Relaxed structures: amorphous Hf69Si25Al6 oxynitride with 22% N

A learned potential made each cell by melting and quenching, and DFT then relaxed it at 0 K.

A cell of the glass, with its volume free (Al2Hf25N14O50Si9), relaxed in r2SCAN+rVV10:
100
Lattice="10.6848 0 0 0 10.6848 0 0 0 10.6848" pbc="T T T"
Al 8.173 8.283 0.088
Hf 3.635 0.887 0.669
N 2.081 10.082 0.693
O 7.61 1.527 0.779
O 2.262 2.324 0.817
O 2.825 4.775 0.83
N 10.556 3.693 0.929
Hf 5.227 8.249 0.913
O 3.515 7.288 1.29
O 5.054 10.203 1.319
Hf 0.002 7.119 1.494
O 7.44 9.151 1.585
N 10.062 9.155 1.591
O 0.133 0.988 1.689
O 8.153 4.042 1.8
O 4.878 1.935 2.093
O 5.896 6.821 2.144
Hf 9.344 2.44 2.248
Hf 1.542 3.721 2.217
Hf 4.12 5.607 2.19
Hf 6.469 0.591 2.413
O 1.242 5.733 2.499
O 9.105 6.482 2.514
Si 8.734 9.533 2.58
Hf 1.211 10.153 2.79
N 8.523 0.533 2.999
O 5.627 4.405 2.986
Hf 7.398 5.656 3.016
O 3.336 3.786 3.135
O 1.203 8.088 3.152
O 2.9 0.264 3.45
Si 4.843 3.006 3.362
O -0.001 3.301 3.574
O 6.523 2.207 3.831
Si 1.664 6.661 3.786
O 3.265 6.489 3.982
O 8.493 8.966 4.097
O 5.647 10.203 4.075
N 7.937 4.431 4.545
O 6.82 6.813 4.62
O 0.347 10.35 4.653
O 4.276 2.396 4.829
O 0.775 5.903 4.915
Hf 9.143 0.248 5.038
Hf 4.056 0.399 5.113
Si 7.406 2.929 5.06
Hf 6.627 8.656 5.242
Hf 9.88 4.381 5.293
N 8.896 2.222 5.474
O 9.207 6.292 5.722
O 5.141 5.401 6.04
O 1.636 8.012 5.979
O 7.485 10.426 6.056
Hf 3.492 6.72 6.217
Al 0.04 7.052 6.196
O 4.761 8.366 6.152
O 6.457 3.227 6.325
O 2.632 10.648 6.332
Hf 7.314 5.7 6.393
O 2.71 4.65 6.467
Hf 4.527 3.559 6.692
O 0.483 3.403 6.843
Hf 0.961 9.793 6.808
O 9.875 0.316 7.078
O 4.719 1.365 7.122
O 8.676 4.256 7.077
N 7.276 7.961 7.107
O 9.977 8.464 7.124
Si 1.408 4.646 7.482
Hf 9.394 2.419 7.661
N 0.57 6.077 7.678
Hf 8.113 9.714 7.808
N 3.764 6.688 8.144
Hf 5.484 7.841 8.28
O 5.952 10.01 8.347
O 6.479 5.887 8.378
Si 4.916 0.601 8.548
O 4.743 3.869 8.612
O 7.938 1.419 8.759
N 1.181 9.336 8.909
O 2.017 4.289 8.971
Hf 10.604 7.45 9.022
O 9.892 3.724 9.189
N 3.467 0.29 9.356
O 0.088 1.325 9.377
Si 5.828 4.775 9.416
O 9.101 9.374 9.666
O 5.54 1.501 9.835
Si 2.636 9.546 9.788
O 3.904 8.453 9.869
Si 7.073 2.098 10.008
Hf 0.939 2.977 10.042
N 7.102 3.789 9.96
Hf 2.984 6.228 10.044
O 6.557 8.082 10.089
N 9.168 6.744 10.495
N 1.195 7.06 10.5
O 5.054 5.662 10.579
Hf 0.083 10.411 10.584
Hf 8.89 4.675 10.66

A cell of the glass, with its volume free (Al2Hf25N14O50Si9), relaxed in r2SCAN+rVV10:
100
Lattice="10.6962 0 0 0 10.6962 0 0 0 10.6962" pbc="T T T"
Hf 6.88 8.857 0.013
O 8.504 1.002 0.108
Hf 9.871 10.224 0.239
N 1.66 4.026 0.386
Hf 10.277 5.413 0.43
O 2.967 6.999 0.438
Si 2.379 8.473 0.384
Hf 4.448 0.469 0.493
O 9.857 3.283 0.472
N 7.279 3.439 0.82
Hf 6.882 5.661 0.792
Si 5.64 3.066 0.918
O 2.636 1.432 0.999
O 4.863 4.532 0.974
O 0.984 9.108 1.044
O 8.628 8.919 1.324
Hf 2.921 5.33 1.433
O 3.398 9.47 1.356
O 5.928 10.053 1.585
O 0.107 0.81 1.655
O 0.871 6.241 1.707
O 6.398 7.48 1.72
O 5.321 1.817 1.918
Hf 0.838 2.801 1.863
N 8.682 5.817 1.899
Hf 1.795 10.613 2.329
O 3.7 6.798 2.901
Hf 8.258 7.699 2.851
O 8.066 1.75 3.046
Hf 8.151 3.704 3.022
O 10.202 3.854 3.027
O 6.383 4.732 3.077
Hf 5.123 8.554 3.062
N 2.112 4.391 3.157
Hf 6.547 0.521 3.329
Hf 0.425 5.688 3.552
N 1.646 1.804 3.677
O 10.083 7.559 3.687
O 4.488 10.554 3.716
N 7.06 9.271 3.892
N 1.49 9.819 4.165
O 4.112 2.896 4.322
Si 2.489 3.183 4.27
O 5.888 7.149 4.345
Si 3.242 6.898 4.46
O 1.65 6.877 4.747
O 3.806 8.382 4.803
O 9.677 10.248 4.806
O 8.065 6.39 4.89
Hf 0.256 0.985 5.044
Hf 6.052 5.259 4.964
O 6.373 1.611 5.147
Hf 0.066 8.65 5.207
N 7.798 3.914 5.285
O 3.939 5.7 5.334
Hf 3.178 10.268 5.287
O 10.359 5.197 5.39
Si 4.971 2.336 5.593
O 1.993 3.595 5.831
Si 8.776 5.2 5.773
Hf 7.127 8.188 5.802
O 9.93 2.467 5.988
O 4.114 1.176 6.306
O 5.212 3.736 6.436
O 1.507 0.467 6.46
N 9.089 8.195 6.737
Hf 7.938 2.073 6.819
O 6.426 6.516 6.903
Hf 0.29 3.779 7.053
O 1.005 8.45 7.111
O 3.582 9.561 7.138
Hf 3.164 5.086 7.192
N 6.593 9.527 7.192
O 8.853 0.493 7.26
N 9.11 5.23 7.474
O 1.25 5.557 7.608
O 6.127 1.757 7.84
Al 8.38 9.614 7.788
Hf 10.478 7.015 7.901
Hf 5.093 10.635 7.894
O 4.221 6.398 8.192
Hf 1.811 10.075 8.231
Si 5.804 6.397 8.43
O 0.834 2.672 8.538
Al 5.296 3.182 8.496
N 3.565 3.671 8.512
Si 8.103 4.591 8.693
O 6.378 4.709 8.668
N 8.382 2.947 8.81
O 3.278 0.702 9.211
O 0.262 10.531 9.351
O 8.466 9.316 9.526
O 2.514 8.831 9.555
Hf 2.397 2.597 9.686
O 10.552 6.894 9.816
O 5.526 10.109 9.813
N 6.373 7.07 9.853
O 8.431 5.373 10.062
O 5.109 2.355 10.219
Si 8.49 2.583 10.526

A cell of the glass, with its volume free (Al2Hf25N14O50Si9), relaxed in r2SCAN+rVV10:
100
Lattice="10.6571 0 0 0 10.6571 0 0 0 10.6571" pbc="T T T"
N 8.408 4.882 0.218
O 4.825 6.444 0.204
O 8.891 10.097 0.22
O 9.739 7.505 0.296
O 1 9.23 0.256
O 5.382 0.76 0.38
O 1.922 1.466 0.685
Si 4.865 9.961 0.669
O 2.392 7.141 0.819
Hf 6.531 5.634 1.018
Hf 5.271 2.635 1.121
O 6.047 8.915 1.062
O 0.246 5.083 1.187
Si 3.593 6.162 1.297
O 9.954 2.778 1.365
Si 9.463 4.346 1.415
Hf 1.531 3.397 1.537
N 3.21 4.526 1.495
Hf 8.238 8.4 1.461
Hf 8.898 0.923 1.556
O 7.257 2.087 1.618
Hf 0.525 7.108 1.927
Hf 1.8 10.286 1.859
O 3.905 9.951 2.001
O 10.643 0.3 2.391
N 6.03 4.266 2.515
N 7.077 6.972 2.488
O 3.969 2.314 2.65
O 7.855 10.092 2.573
O 9.641 7.958 2.797
O 8.814 4.65 2.881
N 4.163 6.584 2.855
Hf 5.419 8.18 3.009
O 1.638 8.493 2.952
O 1.202 2.848 3.418
O 1.047 5.806 3.381
Hf 7.585 3.086 3.451
Hf 4.173 4.579 3.531
O 8.903 1.489 3.841
N 2.151 0.172 3.863
Hf 4.074 0.858 4.06
Hf 0.422 1.275 4.222
O 6.114 1.865 4.169
N 5.372 9.902 4.314
Hf 7.117 5.92 4.449
Hf 7.353 0.054 4.46
O 6.183 7.632 4.845
Hf 2.074 8.84 4.907
Si 1.146 5.572 4.951
O 2.675 4.904 5.213
N 5.315 5.042 5.194
N 7.593 3.873 5.348
O 3.912 2.347 5.45
O 8.403 9.408 5.456
O 0.875 7.088 5.588
O 0.242 4.416 5.655
O 8.711 6.358 5.742
O 3.559 7.629 5.665
O 0.554 9.688 5.921
O 1.181 1.583 6.075
Hf 5.854 2.902 6.161
Hf 9.704 8.14 6.151
Hf 5.106 8.889 6.184
O 3.271 10.124 6.194
O 6.678 0.769 6.251
Hf 2.442 3.108 6.597
Hf 9.095 4.4 6.614
Hf 4.144 5.853 6.743
Al 1.801 0.133 7.113
O 9.31 2.458 7.102
O 5.731 7.047 7.304
N 4.447 3.926 7.549
O 2.083 4.839 7.662
Si 6.599 0.433 7.87
O 2.472 1.583 8.081
N 5.837 9.594 8.067
N 6.018 2.003 8.165
N 9.509 8.133 8.156
O 8.206 0.285 8.325
O 7.816 4.828 8.283
Si 9.176 1.605 8.438
O 10.204 4.894 8.407
O 1.496 9.52 8.405
O 3.631 7.123 8.497
O 10.555 0.909 8.946
Si 5.063 3.152 8.93
Si 1.094 4.963 8.918
Hf 5.537 7.842 9.141
Hf 9.13 6.502 9.338
O 1.022 6.494 9.44
Hf 10.221 9.612 9.421
O 8.543 2.512 9.636
Hf 2.321 8.091 9.595
Al 2.298 2.097 9.726
Si 7.698 3.907 9.65
O 1.394 3.657 9.891
O 3.944 2.646 10.032
N 6.072 3.903 10.148
O 7.265 7.168 10.068
O 4.035 9.161 10.155

A cell of the glass, with its volume free (Al2Hf25N14O50Si9), relaxed in r2SCAN+rVV10:
100
Lattice="10.7257 0 0 0 10.7257 0 0 0 10.7257" pbc="T T T"
O 10.519 2.608 0.049
Hf 4.842 4.737 0.028
Hf 4.844 1.382 0.173
O 6.815 4.702 0.33
O 1.068 10.658 0.295
N 3.069 3.101 0.498
Hf 7.401 6.65 0.771
N 5.88 10.152 0.78
N 0.719 5.225 0.864
O 0.586 8.086 1.061
O 3.498 8.453 1.165
Hf 9.991 9.812 1.224
O 3.576 0.385 1.449
O 8.525 8.389 1.57
Si 4.442 9.744 1.553
O 5.528 2.645 1.7
Hf 7.516 3.423 1.761
Si 0.715 6.629 1.848
Hf 2.302 4.305 2.015
N 4.53 5.097 2.126
N 8.21 5.178 2.349
O 2.304 6.411 2.336
O 8.755 0.028 2.547
O 6.353 7.259 2.558
O 9.144 2.613 2.664
Si 4.983 3.657 2.972
Hf 4.029 7.155 2.996
O 4.811 9.199 3.074
O 0.919 3.617 3.18
Hf 7.381 9.201 3.195
N 10.559 6.514 3.268
O 0.253 0.773 3.39
Si 9.417 1.193 3.477
Hf 9.939 4.487 3.563
O 6.576 0.269 3.822
O 3.565 3.441 3.764
N 6.484 3.627 3.825
Hf 6.897 5.719 3.874
O 9.045 8.688 4.256
O 2.832 7.887 4.45
Si 9.74 7.255 4.555
O 2.663 10.459 4.639
O 4.766 1.698 4.745
O 4.887 6.114 4.678
Al 1.336 0.902 4.751
Hf 4.921 10.357 4.787
O 8.673 1.336 4.89
N 8.519 6.026 4.955
O 6.481 8.598 5.005
Hf 6.836 1.841 5.379
O 2.014 2.396 5.422
Si 3.624 2.745 5.402
O 9.816 3.699 5.428
Si 2.562 9.025 5.548
O 10.516 7.158 5.984
O 0.229 0.85 6.12
Si 4.469 5.753 6.23
O 6.054 0.199 6.399
N 4.088 4.087 6.404
O 3.984 9.303 6.373
O 0.985 4.772 6.541
O 1.342 9.17 6.541
Hf 9.691 5.392 6.671
Hf 7.157 8.109 6.846
O 3.8 1.603 6.949
O 3.243 6.645 6.922
Hf 0.378 2.778 6.984
O 5.652 6.468 7.161
O 7.04 2.624 7.254
Hf 10.541 10.088 7.493
O 8.297 6.563 7.656
N 8.712 9.208 7.67
Hf 4.586 10.658 7.932
O 9.707 3.781 8.089
Hf 1.952 5.553 8.094
Hf 3.747 3.108 8.316
O 5.885 8.856 8.268
O 10.655 1.166 8.561
O 0.067 6.074 8.621
N 1.68 3.399 8.69
Si 6.747 2.342 8.836
Hf 4.425 7.351 8.756
O 3.846 5.137 8.969
Hf 9.393 7.59 8.997
N 6.129 0.755 9.101
O 0.328 8.879 9.097
O 3.596 9.295 9.16
O 3.395 1.137 9.371
O 2.446 7.106 9.468
N 5.401 3.097 9.565
Al 9.467 1.497 9.857
O 8.028 2.542 9.885
O 7.644 7.932 9.941
Hf 7.139 9.871 9.926
Hf 10.305 4.555 10.023
Hf 1.687 1.885 10.331
O 5.377 6.722 10.427
Hf 1.999 8.863 10.351
O 9.056 6.015 10.451
N 8.95 10.611 10.477

A cell of the glass, with its volume free (Al2Hf24N14O48Si9), relaxed in r2SCAN+rVV10:
97
Lattice="10.6406 0 0 0 10.6406 0 0 0 10.6406" pbc="T T T"
Hf 8.7 9.971 0.057
Hf 5.924 2.1 0.207
N 1.644 9.036 0.264
O 1.393 6.064 0.726
O 9.848 4.078 0.771
Hf 0.499 2.54 1.04
Hf 2.85 7.516 1.017
O 9.793 8.563 1.093
Hf 5.926 9.09 1.136
O 10.059 0.672 1.152
N 4.878 0.257 1.313
Si 3.366 4.022 1.438
O 2.31 0.418 1.645
O 4.757 3.131 1.59
O 3.844 5.595 1.707
O 7.18 2.091 1.883
Hf 0.73 9.821 1.931
O 7.694 10.106 1.876
O 9.311 6.276 1.962
O 4.474 7.967 2.127
N 2.117 3.226 2.285
O 6.893 7.655 2.284
O 6.977 4.901 2.41
Hf 9.042 4.363 2.654
O 1.961 8.355 2.754
N 10.142 2.471 2.88
Hf 5.479 6.305 2.864
Hf 8.767 7.959 2.897
Hf 3.736 0.552 3.069
Hf 8.658 1.088 3.096
Hf 6.146 3.244 3.299
O 9.814 9.818 3.368
O 0.094 4.855 3.82
O 1.467 0.67 3.911
O 4.904 4.681 3.944
Hf 1.15 2.733 4.088
N 7.966 3.101 4.173
O 10.362 7.471 4.228
Al 2.998 8.066 4.215
O 4.756 1.915 4.259
O 3.861 9.698 4.292
O 2.26 6.306 4.493
Si 0.641 6.184 4.598
O 4.607 7.171 4.601
O 7.743 7.009 4.672
Hf 0.272 9.911 5.129
N 8.978 0.793 5.266
O 2.799 3.286 5.299
O 6.899 9.597 5.354
O 1.876 8.72 5.522
Hf 3.988 5.264 5.697
Si 4.143 2.392 5.8
O 0.114 3.178 5.926
Hf 8.776 2.857 5.985
Hf 5.941 7.96 6.123
Si 8.207 10.16 6.107
O 0.183 5.975 6.186
O 9.417 8.992 6.184
Hf 8.85 6.799 6.278
O 1.11 0.453 6.465
O 3.899 1 6.537
N 5.017 3.57 6.567
O 5.583 5.982 6.648
Hf 3.066 9.876 6.729
O 8.242 4.8 6.764
O 2.74 5.439 7.234
Hf 1.101 4.447 7.295
O 7.288 2.465 7.435
N 4.456 8.542 7.354
N 7.509 7.608 7.501
O 7.855 10.565 7.655
Hf 6.386 4.43 7.783
O 2.135 2.72 7.983
O 9.568 1.895 8.207
Hf 0.742 0.999 8.322
Si 8.024 1.363 8.364
N 2.092 9.877 8.56
Al 4.352 7.592 8.908
N 0.579 4.942 9.154
O 5.747 6.545 9.23
Si 7.206 7.339 9.154
O 0.099 7.58 9.204
O 10.263 10.117 9.293
Si 0.871 8.97 9.395
Si 2.801 2.606 9.484
O 4.157 1.662 9.65
O 6.198 3.581 9.624
O 2.982 6.697 9.621
O 8.268 6.208 9.694
O 7.587 1.105 9.914
Si 2.001 5.408 9.928
N 1.616 1.569 10.144
N 7.191 8.722 10.164
N 2.955 4.047 10.371
O 4.282 8.726 10.352
Hf 3.17 10.572 10.515
Hf 10.007 6.146 10.571

A cell of the glass, with its volume free (Al2Hf25N14O50Si9), relaxed in r2SCAN+rVV10:
100
Lattice="10.8252 0 0 0 10.8252 0 0 0 10.8252" pbc="T T T"
Hf 7.206 4.26 0.147
O 5.82 5.677 0.224
Hf 4.796 0.305 0.545
Hf 2.917 8.835 0.515
Hf 8.372 0.913 0.623
Si 8.379 7.005 0.8
Hf 2.319 3.106 0.926
O 0.665 4.416 1.11
N 8.692 5.332 1.065
O 9.968 7.448 1.103
Hf 10.454 9.367 1.239
O 2.827 0.038 1.308
O 3.192 6.899 1.442
N 5.022 9.106 1.41
O 6.613 2.904 1.63
Hf 5.29 6.801 1.687
N 8.507 9.988 1.742
O 3.985 3.803 1.919
O 7.271 7.547 1.913
Hf 10.399 5.571 2.307
O 1.89 8.816 2.349
O 4.683 1.235 2.427
O 9.345 1.713 2.351
Si 5.124 2.829 2.435
O 1.909 2.251 2.738
Si 2.404 7.317 2.842
Hf 6.72 9.457 2.77
Hf 2.407 0.159 3.242
O 5.772 5.63 3.153
O 1.215 6.356 3.212
O 10.321 8.992 3.203
N 7.114 0.677 3.366
O 0.444 0.367 3.497
Hf 7.907 2.692 3.538
N 9.847 4.025 3.562
Hf 9.181 10.732 3.722
Hf 0.247 2.389 3.837
O 3.659 7.464 3.867
N 5.693 2.997 4.022
O 9.397 6.45 4.111
Si 5.941 4.65 4.442
Al 9.56 8.124 4.499
N 8.012 9.125 4.481
N 5.235 9.597 4.568
Hf 5.483 0.951 4.667
O 3.428 1.069 4.819
N 7.57 4.442 4.82
Si 9.133 4.99 4.807
O 9.271 1.72 4.937
O 2.397 9.492 4.867
Si 3.855 8.692 4.971
O 4.72 5.06 5.408
O 0.961 2.216 5.717
N 10.403 8.77 5.929
Hf 6.812 9.237 6.119
O 6.74 0.578 6.152
O 9.945 4.706 6.177
O 6.548 7.293 6.427
N 3.752 8.048 6.546
Hf 2.556 1.242 6.745
Hf 1.457 8.552 6.703
Hf 9.887 2.458 6.915
Hf 4.783 6.214 6.948
O 1.242 6.622 6.935
O 4.584 1.896 7.368
N 7.901 2.504 7.545
O 6.4 5.074 7.531
Si 9.738 8.534 7.472
Al 10.785 5.59 7.606
O 9.469 6.885 7.737
O 8.202 9.02 7.694
O 2.364 10.273 7.659
O 10.45 0.892 7.913
O 5.704 10.048 7.891
Hf 6.363 1.194 8.111
O 3.384 5.211 8.141
Si 7.266 3.89 8.234
O 10.612 3.79 8.259
Hf 7.484 6.798 8.431
Hf 4.245 8.881 8.412
O 0.18 9.031 8.362
N 2.19 2.12 8.465
O 5.446 7.343 8.716
Hf 3.784 3.169 8.934
O 6.056 3.178 9.235
N 8.221 4.898 9.215
O 0.778 5.708 9.349
Hf 0.831 0.437 9.381
Si 2.412 5.847 9.381
O 2.877 7.431 9.626
O 3.804 10.094 9.95
Hf 10.318 3.936 10.229
O 7.97 7.585 10.194
O 6.585 0.671 10.308
O 2.866 4.577 10.366
O 9.935 0.108 10.593
O 0.752 2.246 10.589
O 3.877 2.099 10.667
O 8.754 2.777 10.71
O 1.166 9.577 10.688
